Relaxed crystal structures

NaCo2Mo2O10H3 (C2/m), relaxed in r2SCAN+U:
{"group": "C2/m", "cell": {"a": 9.271, "b": 6.355, "c": 7.626, "beta": 115.7}, "sites": [["Na", "2a", 0, 0, 0], ["Co", "4f", 0.25, 0.25, 0.5], ["Mo", "4i", 0.4192, 0, 0.2119], ["O", "4i", 0.1453, 0, 0.5812], ["O", "4i", 0.2616, 0, 0.9811], ["O", "4i", 0.3306, 0, 0.3831], ["O", "8j", 0.0398, 0.2742, 0.2409], ["H", "2c", 0, 0, 0.5], ["H", "4i", 0.178, 0, 0.7217]]}

Rb2CoO3 (Cmcm), relaxed in r2SCAN+U:
{"group": "Cmcm", "cell": {"a": 12.238, "b": 6.672, "c": 5.848}, "sites": [["Rb", "8g", 0.1506, 0.2813, 0.25], ["Co", "4c", 0, 0.8352, 0.25], ["O", "4a", 0, 0, 0], ["O", "8g", 0.1217, 0.6979, 0.25]]}

Rb2Co2O5 (Fdd2), relaxed in r2SCAN+U:
{"group": "Fdd2", "cell": {"a": 20.451, "b": 7.803, "c": 8.036}, "sites": [["Rb", "16b", 0.061, 0.1455, 0.465], ["Co", "16b", 0.0772, 0.1021, 0.9535], ["O", "8a", 0, 0, -0.0038], ["O", "16b", 0.1142, 0.1924, 0.1381], ["O", "16b", 0.0656, 0.2631, 0.812]]}

RbKCoO3 (Ama2), relaxed in r2SCAN+U:
{"group": "Ama2", "cell": {"a": 5.79, "b": 6.572, "c": 11.922}, "sites": [["Rb", "4b", 0.25, 0.2804, 0.162], ["K", "4b", 0.25, 0.2815, 0.861], ["Co", "4b", 0.25, 0.8316, 0.0076], ["O", "4a", 0, 0, 0.9977], ["O", "4b", 0.25, 0.712, 0.1389], ["O", "4b", 0.25, 0.6742, 0.8901]]}

RbCo2O4 (Cc), relaxed in r2SCAN+U:
{"group": "Cc", "cell": {"a": 5.534, "b": 9.175, "c": 9.235, "beta": 91.07}, "sites": [["Rb", "4a", 0, 0.0084, 0], ["Co", "4a", 0.0003, 0.3329, 0.3062], ["Co", "4a", 0.0034, 0.3318, 0.6933], ["O", "4a", 0.1424, 0.497, 0.7493], ["O", "4a", 0.1919, 0.1813, 0.7419], ["O", "4a", 0.2109, 0.1878, 0.2656], ["O", "4a", 0.4711, 0.1683, 0.0031]]}
